Relaxed point defects in S2In2Se (R3m)

Each is one defect in a periodic cell, named by the atoms that it adds and removes. Nearby atoms may have rearranged, and its site needn't be the most stable one. Unless it was free, the lattice is the bulk crystal's, which may come from another functional.

In in place of one S atom (In21S19Se10, charge +3), loosely relaxed in r2SCAN+rVV10:
50
Lattice="-9.8439 3.41 0 -3.9376 -4.5467 -9.3505 -5.9063 -5.6834 9.3505" pbc="T T T"
S -4 -4.511 -9.265
In -9.874 -3.374 -8.212
In -5.893 -3.353 -8.118
S -9.838 -3.377 -5.775
S -5.755 -3.387 -5.668
S -13.738 -3.346 -5.744
In -9.753 -5.748 -4.262
In -7.858 -2.348 -4.291
In -5.888 -5.778 -4.248
In -11.78 -2.576 -4.107
In -4.272 -2.527 -3.591
Se -7.807 -4.582 -2.878
Se -11.755 -4.793 -2.797
Se -15.687 -4.617 -2.849
Se -9.868 -1.34 -2.775
Se -13.705 -1.413 -2.685
Se -6.068 -1 -2.746
S -7.949 -6.797 -0.318
S -9.908 -3.274 -0.097
S -5.898 -3.264 -0.099
S -13.766 -3.428 -0.003
S -7.914 0.123 0.034
S -15.771 -6.771 0.125
S -11.946 -6.836 0.07
S -11.817 0.096 0.074
S -3.919 0.079 0.14
In -9.887 -5.604 0.729
In -5.986 -5.616 0.699
In -7.913 -2.21 0.945
In -17.772 -5.587 1.024
In -11.863 -2.207 1.058
In -3.967 -2.221 1.111
In -13.832 -5.615 1.188
In -9.852 1.193 1.178
S -6.058 -5.69 3.156
S -9.761 -5.605 3.192
In -7.951 -7.439 3.31
S -7.865 -2.037 3.37
S -11.846 -2.276 3.492
S -3.923 -2.294 3.529
S -13.822 -5.658 3.643
In -7.843 -4.276 4.623
In -11.773 -4.539 5
In -9.844 -1.198 5.079
In -13.68 -1.115 5.057
In -15.384 -4.729 5.626
Se -7.879 -6.943 5.922
Se -9.743 -3.564 6.313
Se -5.933 -3.587 6.304
Se -13.577 -3.303 6.598

In in place of one S atom (In21S19Se10, charge -1), relaxed in r2SCAN+rVV10:
50
Lattice="-9.8439 3.41 0 -3.9376 -4.5467 -9.3505 -5.9063 -5.6834 9.3505" pbc="T T T"
S -5.944 -3.419 -6.053
S -13.783 -3.46 -5.917
S -9.854 -3.363 -5.853
S -11.76 0.053 -5.888
In -4.003 -2.381 -4.567
In -5.875 -5.698 -4.44
In -11.842 -2.244 -4.364
In -9.836 -5.582 -4.341
In -7.872 -2.276 -4.291
Se -7.825 -4.562 -2.959
Se -5.838 -1.202 -2.965
Se -13.809 -1.115 -2.994
Se -15.744 -4.511 -2.896
Se -11.789 -4.514 -2.905
Se -9.855 -1.178 -2.882
Se -1.994 -1.142 -2.862
S -7.85 -0.105 0.045
S -4.067 -0.032 0.036
S -15.634 -6.822 0.094
S -7.805 -6.711 0.083
S -11.85 -6.618 0.055
S -13.826 -3.41 0.127
S -9.855 -3.362 0.125
S -5.911 -3.423 0.088
S -11.913 -0.132 0.105
In -11.73 -9.083 0.771
In -17.923 -5.815 0.91
In -9.853 1.279 0.907
In -9.806 -5.676 1.052
In -7.851 -2.278 1.147
In -3.939 -2.261 1.086
In -5.961 1.139 1.062
In -13.801 -5.665 1.203
In -5.907 -5.653 1.189
In -11.859 -2.315 1.19
S -9.793 -5.683 3.499
S -3.996 -2.293 3.524
S -5.878 -5.669 3.619
S -13.76 -5.62 3.625
S -11.834 -2.331 3.62
S -7.849 -2.282 3.578
In -15.803 -4.599 5.107
In -11.725 -4.609 5.061
In -7.875 -4.544 5.08
In -13.77 -1.124 5.12
In -9.834 -1.097 5.1
Se -9.844 -3.409 6.477
Se -5.91 -3.43 6.538
Se -13.881 -3.38 6.599
In -6.022 -5.734 8.36

In in place of one S atom (In21S19Se10, charge -3), relaxed in r2SCAN+rVV10:
50
Lattice="-9.8439 3.41 0 -3.9376 -4.5467 -9.3505 -5.9063 -5.6834 9.3505" pbc="T T T"
In -5.522 -3.635 -8.289
S -13.794 -3.468 -5.754
S -9.855 -3.361 -5.813
S -6.019 -3.384 -5.765
S -11.769 0.011 -5.78
In -9.827 -5.583 -4.388
In -3.995 -2.385 -4.391
In -5.866 -5.676 -4.287
In -11.844 -2.267 -4.284
In -7.83 -2.282 -4.155
Se -15.809 -4.568 -2.874
Se -11.768 -4.558 -2.872
Se -7.875 -4.599 -2.854
Se -5.824 -1.113 -2.861
Se -9.836 -1.156 -2.838
Se -13.779 -1.147 -2.831
S -15.744 -6.819 0.124
S -11.847 -6.82 0.103
S -7.845 -6.816 0.107
S -13.817 -3.461 0.081
S -9.865 -3.4 0.06
S -5.901 -3.388 0.061
S -11.83 -0.033 0.092
S -7.965 0.012 0.136
S -3.979 0.068 0.141
In -18.123 -5.924 1.04
In -9.855 -5.722 1.004
In -3.903 -2.214 1.034
In -13.796 -5.759 1.125
In -5.924 -5.671 1.064
In -11.858 -2.265 1.065
In -7.887 -2.236 1.06
In -5.974 1.135 1.084
In -9.911 1.614 1.075
S -9.832 -5.689 3.45
S -13.788 -5.688 3.545
S -5.897 -5.666 3.496
S -11.811 -2.287 3.49
S -7.881 -2.251 3.493
S -3.938 -2.257 3.477
In -7.893 -4.52 4.946
In -15.778 -4.617 5.04
In -11.754 -4.604 4.975
In -13.751 -1.119 4.952
In -9.846 -1.082 5.119
Se -5.903 -3.371 6.346
Se -7.93 -6.807 6.373
Se -13.745 -3.431 6.36
Se -9.829 -3.414 6.403
In -5.93 -5.669 8.119

In in place of one S atom (In21S19Se10, charge -2, atomic moments summing to 0.6 μB), relaxed in r2SCAN+rVV10:
50
Lattice="-9.8439 3.41 0 -3.9376 -4.5467 -9.3505 -5.9063 -5.6834 9.3505" pbc="T T T"
In -5.71 -3.759 -8.35
S -5.979 -3.401 -5.836
S -9.861 -3.328 -5.849
S -11.801 0.02 -5.825
S -13.79 -3.474 -5.7
In -9.83 -5.547 -4.442
In -3.99 -2.351 -4.42
In -5.853 -5.666 -4.272
In -11.857 -2.252 -4.26
In -7.842 -2.267 -4.233
Se -11.739 -4.551 -2.859
Se -7.876 -4.572 -2.905
Se -9.834 -1.147 -2.871
Se -5.848 -1.133 -2.894
Se -15.813 -4.551 -2.847
Se -13.776 -1.09 -2.831
S -11.816 -6.896 0.144
S -7.856 -6.881 0.113
S -15.652 -6.849 0.071
S -13.79 -3.451 0.084
S -9.869 -3.437 0.083
S -5.948 -3.433 0.055
S -11.789 -0.019 0.133
S -8.016 0.042 0.14
S -4.061 -0.033 0.061
In -17.962 -6.021 0.984
In -9.836 -5.761 1.041
In -3.942 -2.297 1.03
In -13.744 -5.743 1.128
In -5.936 -5.715 1.071
In -11.835 -2.266 1.102
In -7.909 -2.228 1.06
In -5.985 1.114 1.059
In -9.915 1.641 1.179
S -9.828 -5.68 3.485
S -5.892 -5.672 3.502
S -11.806 -2.289 3.535
S -7.886 -2.228 3.497
S -3.939 -2.243 3.469
S -13.772 -5.652 3.552
In -7.886 -4.507 4.937
In -15.785 -4.603 5.025
In -11.766 -4.575 5.028
In -13.742 -1.1 4.957
In -9.839 -1.084 5.186
Se -5.901 -3.336 6.321
Se -7.875 -6.784 6.41
Se -13.804 -3.39 6.418
Se -9.814 -3.425 6.434
In -5.945 -5.471 8.105

In in place of one Se atom (In21S20Se9, charge +1), loosely relaxed in r2SCAN+rVV10:
50
Lattice="-9.8439 3.41 0 -3.9376 -4.5467 -9.3505 -5.9063 -5.6834 9.3505" pbc="T T T"
In -5.826 -3.548 -8.339
S -9.716 -3.455 -5.877
S -5.864 -3.389 -5.893
S -11.825 -0.006 -5.885
S -13.7 -3.21 -5.666
In -3.918 -1.97 -4.873
In -11.609 -2.393 -4.462
In -5.964 -5.736 -4.445
In -9.832 -5.729 -4.282
In -7.872 -2.244 -4.247
Se -5.759 -1.253 -2.987
Se -2.112 -1.21 -3.036
Se -7.798 -4.561 -2.927
Se -11.747 -4.518 -2.861
Se -9.922 -1.115 -2.904
Se -15.695 -4.438 -2.82
In -4.329 -3.901 -2.328
S -12.316 -0.083 -0.432
S -11.819 -6.905 0.031
S -7.847 -6.922 0.05
S -9.862 -3.359 -0.044
S -7.734 -0.05 -0.041
S -3.925 -0.033 0.012
S -15.693 -6.806 0.068
S -5.997 -3.541 0.134
S -9.858 3.097 0.108
S -13.661 -3.395 0.208
In -9.836 -5.669 0.877
In -17.799 -5.85 1.022
In -5.878 1.128 1.031
In -7.935 -2.252 1.081
In -4.009 -2.295 1.061
In -11.647 -1.981 1.142
In -5.886 -5.838 1.178
In -13.713 -5.7 1.15
In -9.983 0.606 1.184
S -9.857 -5.431 3.315
S -3.934 -2.312 3.483
S -7.865 -2.2 3.513
S -13.761 -5.675 3.587
S -5.909 -5.667 3.592
S -11.826 -2.192 3.599
In -15.745 -4.497 5.085
In -11.824 -4.459 5.076
In -7.857 -4.487 5.051
In -9.83 -1.069 5.123
In -13.714 -1.151 5.187
Se -13.773 -3.445 6.546
Se -9.825 -3.414 6.459
Se -5.883 -3.44 6.492

In in place of one Se atom (In21S20Se9, charge +3), relaxed in r2SCAN+rVV10:
50
Lattice="-9.8439 3.41 0 -3.9376 -4.5467 -9.3505 -5.9063 -5.6834 9.3505" pbc="T T T"
In -5.892 -3.409 -8.321
S -9.65 -3.492 -6.019
S -5.833 -3.407 -5.867
S -13.781 -3.336 -5.907
S -11.876 -0.01 -5.854
In -6.168 -5.78 -4.772
In -11.538 -2.374 -4.793
In -3.927 -2.024 -4.588
In -9.847 -5.715 -4.324
In -7.858 -2.226 -4.199
Se -7.795 -4.591 -3.021
Se -11.842 -4.359 -2.998
Se -9.985 -1.212 -2.95
Se -15.673 -4.332 -2.95
Se -5.798 -1.25 -2.869
Se -2.054 -1.26 -2.881
Se -9.803 -7.906 -2.812
In -13.769 -2.139 -2.229
S -3.904 0.005 -0.062
S -15.744 -6.744 0.025
S -5.958 -3.48 0.032
S -11.812 -0.058 0.038
S -7.901 -0.043 -0.027
S -11.849 -6.781 0.051
S -7.864 -6.785 0.081
S -9.867 -3.359 0.077
S -13.781 -3.373 0.311
In -3.963 -2.273 0.939
In -5.914 1.14 0.895
In -17.768 -5.682 1.044
In -9.838 1.173 0.99
In -9.865 -5.656 1.059
In -7.872 -2.263 1.14
In -13.794 -5.753 1.229
In -5.982 -5.654 1.278
In -11.743 -2.233 1.278
S -4.09 -2.417 3.37
S -9.843 -5.506 3.493
S -13.772 -5.67 3.647
S -7.866 -2.246 3.572
S -5.944 -5.703 3.683
S -11.831 -2.242 3.684
In -9.837 -1.165 5.103
In -15.72 -4.544 5.195
In -11.792 -4.55 5.222
In -7.846 -4.549 5.219
In -13.807 -1.178 5.168
Se -13.748 -3.411 6.601
Se -9.81 -3.387 6.559
S -5.922 -5.666 9.282

In in place of one Se atom (In21S20Se9, charge +5), relaxed in r2SCAN+rVV10:
50
Lattice="-9.8439 3.41 0 -3.9376 -4.5467 -9.3505 -5.9063 -5.6834 9.3505" pbc="T T T"
In -5.906 -3.372 -8.323
S -9.618 -3.506 -6.094
S -13.794 -3.437 -6.028
S -5.803 -3.422 -5.852
S -11.854 0.034 -5.922
In -11.616 -2.354 -5.206
In -6.105 -5.806 -4.796
In -3.956 -2.023 -4.541
In -9.736 -5.684 -4.345
In -7.799 -2.337 -4.21
Se -7.7 -4.663 -2.982
Se -15.462 -4.373 -3.016
Se -11.418 -3.604 -2.874
Se -10.04 -1.597 -2.859
Se -1.971 -1.417 -2.897
Se -9.801 -7.84 -2.762
Se -5.819 -1.266 -2.816
In -13.828 -1.866 -2.212
S -7.899 -0.05 -0.088
S -3.865 0 -0.104
S -15.749 -6.74 -0.025
S -11.868 -0.075 -0.005
S -11.869 -6.729 0.11
S -7.904 -6.747 0.073
S -6.007 -3.412 0.079
S -9.846 -3.357 0.197
S -13.842 -3.373 0.272
In -5.894 1.13 0.79
In -9.86 1.175 0.839
In -17.774 -5.665 0.94
In -3.979 -2.253 0.946
In -13.853 -5.732 1.247
In -9.877 -5.659 1.154
In -6.014 -5.625 1.238
In -11.807 -2.24 1.228
In -7.888 -2.182 1.213
S -4.053 -2.42 3.388
S -9.844 -5.489 3.59
S -12.002 -2.35 3.639
S -13.855 -5.733 3.703
S -5.97 -5.548 3.658
S -7.857 -2.12 3.678
In -10.008 -1.349 4.827
In -15.719 -4.376 4.894
In -11.799 -4.582 5.311
In -13.789 -1.138 5.262
In -7.841 -4.593 5.359
Se -13.825 -3.465 6.589
Se -9.793 -3.329 6.59
S -5.958 -5.63 9.238

In in place of one Se atom (In21S20Se9, charge -1), loosely relaxed in r2SCAN+rVV10:
50
Lattice="-9.8439 3.41 0 -3.9376 -4.5467 -9.3505 -5.9063 -5.6834 9.3505" pbc="T T T"
In -5.86 -3.587 -8.347
In -9.826 -3.419 -8.068
S -5.853 -3.425 -5.912
S -11.831 0.032 -5.868
S -13.689 -3.291 -5.674
S -9.859 -3.347 -5.666
In -3.874 -1.95 -4.915
In -5.935 -5.788 -4.539
In -9.83 -5.656 -4.294
In -7.847 -2.29 -4.26
In -11.92 -2.249 -3.641
Se -5.7 -1.224 -3.077
Se -7.751 -4.633 -2.963
Se -2.069 -1.209 -3.033
Se -15.693 -4.445 -2.821
Se -9.596 -1.056 -2.752
Se -11.727 -4.777 -2.712
In -4.228 -4.008 -2.48
S -12.415 -0.081 -0.53
S -9.855 -3.407 -0.068
S -7.842 -6.978 0.006
S -11.83 -6.945 0.024
S -15.709 -6.866 0.12
S -6.06 -3.562 0.112
S -7.711 -0.021 0.093
S -4.012 -0.004 0.062
S -9.87 3.06 0.131
S -13.638 -3.369 0.192
In -9.823 -5.716 0.829
In -4.069 -2.319 0.995
In -17.803 -5.877 1.071
In -5.895 -5.853 1.143
In -13.722 -5.681 1.111
In -7.961 -2.282 1.086
In -11.576 -1.908 1.126
In -10.004 0.575 1.236
S -9.836 -5.426 3.258
S -3.959 -2.314 3.423
S -13.769 -5.692 3.543
S -5.887 -5.701 3.549
S -7.884 -2.23 3.523
S -11.836 -2.246 3.595
In -7.823 -4.517 5.019
In -15.732 -4.565 5.09
In -11.861 -4.473 5.122
In -13.685 -1.158 5.144
In -9.828 -1.057 5.105
Se -9.8 -3.425 6.409
Se -5.847 -3.436 6.421
Se -13.796 -3.396 6.549

In in place of one Se atom (In21S20Se9, charge -3), loosely relaxed in r2SCAN+rVV10:
50
Lattice="-9.8439 3.41 0 -3.9376 -4.5467 -9.3505 -5.9063 -5.6834 9.3505" pbc="T T T"
In -5.857 -3.479 -8.227
In -9.877 -3.289 -7.985
S -5.841 -3.453 -5.784
S -11.771 -0.05 -5.83
S -9.829 -3.394 -5.569
S -13.672 -3.345 -5.625
In -3.829 -2.145 -4.689
In -9.843 -5.75 -4.319
In -5.842 -5.71 -4.237
In -7.772 -2.315 -3.967
In -11.707 -2.368 -3.798
Se -15.813 -4.627 -2.896
Se -11.78 -4.87 -2.764
Se -7.908 -4.693 -2.834
Se -5.579 -1.309 -2.833
Se -9.622 -1.104 -2.544
In -13.793 -1.034 -2.406
S -12.403 0.251 -0.641
S -13.724 -2.828 -0.513
S -7.896 -6.935 0.012
S -9.96 -3.4 -0.001
S -11.851 -6.943 0.068
S -6.122 -3.424 0.056
S -15.719 -6.819 0.21
S -7.744 0.073 0.162
S -4.036 0.14 0.182
S -9.891 3.119 0.231
In -5.824 -5.799 0.934
In -9.905 -5.726 0.894
In -11.733 -1.74 0.927
In -8.034 -2.221 1.017
In -4.138 -2.212 0.969
In -17.776 -5.82 1.084
In -13.706 -5.216 1.214
In -10.049 0.652 1.283
S -9.852 -5.613 3.34
S -5.853 -5.766 3.36
S -11.888 -2.346 3.38
S -7.919 -2.259 3.449
S -3.886 -2.262 3.401
S -13.723 -5.951 3.779
In -7.831 -4.561 4.858
In -13.721 -1.225 4.873
In -9.892 -1.106 5.012
In -15.626 -4.697 5.126
In -11.888 -4.666 5.14
Se -7.821 -6.825 6.254
Se -9.83 -3.482 6.287
Se -5.852 -3.545 6.299
Se -13.757 -3.375 6.481

In in place of one Se atom (In21S20Se9, charge -2, atomic moments summing to 0.6 μB), loosely relaxed in r2SCAN+rVV10:
50
Lattice="-9.8439 3.41 0 -3.9376 -4.5467 -9.3505 -5.9063 -5.6834 9.3505" pbc="T T T"
In -5.854 -3.463 -8.237
In -9.879 -3.347 -8.081
S -5.825 -3.443 -5.778
S -11.777 -0.051 -5.807
S -9.807 -3.409 -5.657
S -13.66 -3.302 -5.665
In -3.834 -2.128 -4.628
In -5.902 -5.757 -4.437
In -9.828 -5.726 -4.311
In -11.726 -2.383 -4.037
In -7.806 -2.28 -3.996
Se -7.802 -4.673 -2.882
Se -15.774 -4.548 -2.908
Se -11.77 -4.766 -2.798
Se -5.637 -1.292 -2.817
Se -9.789 -1.109 -2.652
In -13.795 -0.994 -2.344
S -12.337 0.239 -0.585
S -13.656 -2.846 -0.514
S -9.927 -3.413 0.007
S -15.779 -6.867 0.148
S -7.895 -6.948 0.073
S -6.075 -3.531 0.115
S -7.734 -0.013 0.087
S -4 0.113 0.144
S -11.916 -6.863 0.169
S -9.902 3.132 0.209
In -9.897 -5.721 0.949
In -15.598 -2.531 1.009
In -7.985 -2.279 1.036
In -4.131 -2.228 0.957
In -11.712 -1.787 0.951
In -17.796 -5.849 1.096
In -13.884 -5.254 1.229
In -10.019 0.629 1.211
S -5.853 -5.742 3.44
S -9.847 -5.6 3.395
S -11.876 -2.319 3.415
S -3.913 -2.28 3.397
S -7.902 -2.247 3.474
S -13.716 -5.911 3.782
In -7.84 -4.54 4.924
In -13.719 -1.226 4.952
In -9.877 -1.113 5.02
In -15.636 -4.62 5.088
In -11.87 -4.633 5.156
Se -7.83 -6.812 6.304
Se -5.85 -3.493 6.345
Se -9.83 -3.444 6.345
Se -13.757 -3.388 6.525
